Relaxed crystal structures

LiBe2GaSe4 (I-4), relaxed in r2SCAN+rVV10:
{"group": "I-4", "cell": {"a": 5.408, "c": 10.673}, "sites": [["Be", "2a", 0, 0, 0], ["Li", "2b", 0, 0, 0.5], ["Be", "2c", 0, 0.5, 0.25], ["Ga", "2d", 0, 0.5, 0.75], ["Se", "8g", 0.2212, 0.2478, 0.1245]]}

LiGa2AsSe2 (I-4m2), relaxed in r2SCAN+rVV10:
{"group": "I-4m2", "cell": {"a": 3.946, "c": 17.515}, "sites": [["Li", "2a", 0, 0, 0], ["Ga", "4e", 0, 0, 0.3307], ["As", "2d", 0, 0.5, 0.75], ["Se", "4f", 0, 0.5, 0.0877]]}

BeGaBSe4 (I-4), relaxed in r2SCAN+rVV10:
{"group": "I-4", "cell": {"a": 5.325, "c": 9.766}, "sites": [["Be", "2a", 0, 0, 0], ["Ga", "2b", 0, 0, 0.5], ["B", "2c", 0, 0.5, 0.25], ["Se", "8g", 0.2206, 0.2519, 0.1388]]}

LiBe2GaSe4 (I-42m), relaxed in r2SCAN+rVV10:
{"group": "I-42m", "cell": {"a": 5.379, "c": 10.834}, "sites": [["Li", "2a", 0, 0, 0], ["Be", "4d", 0, 0.5, 0.25], ["Ga", "2b", 0, 0, 0.5], ["Se", "8i", 0.2485, 0.2485, 0.3632]]}

LiBe2GaSe4 (Pc), relaxed in r2SCAN+rVV10:
{"group": "Pn", "cell": {"a": 7.622, "b": 6.586, "c": 6.26, "beta": 90.08}, "sites": [["Ga", "2a", 0.125, 0.8386, 0], ["Li", "2a", 0.3777, 0.3391, -0.0002], ["Be", "2a", 0.6278, 0.8348, -0.0007], ["Be", "2a", 0.8769, 0.3208, -0.0018], ["Se", "2a", 0.1412, 0.845, 0.3855], ["Se", "2a", 0.6125, 0.8236, 0.3577], ["Se", "2a", 0.3647, 0.3499, 0.3945], ["Se", "2a", 0.8889, 0.3119, 0.357]]}

LiBe2GaSe4 (Pmn21), relaxed in r2SCAN+rVV10:
{"group": "Pmn2_1", "cell": {"a": 7.601, "b": 6.617, "c": 6.266}, "sites": [["Be", "4b", 0.2504, 0.3396, 0], ["Li", "2a", 0, 0.8365, 0.0016], ["Ga", "2a", 0, 0.1764, 0.5002], ["Se", "2a", 0, 0.8251, 0.3952], ["Se", "2a", 0, 0.1924, 0.8855], ["Se", "4b", 0.2492, 0.3516, 0.3586]]}
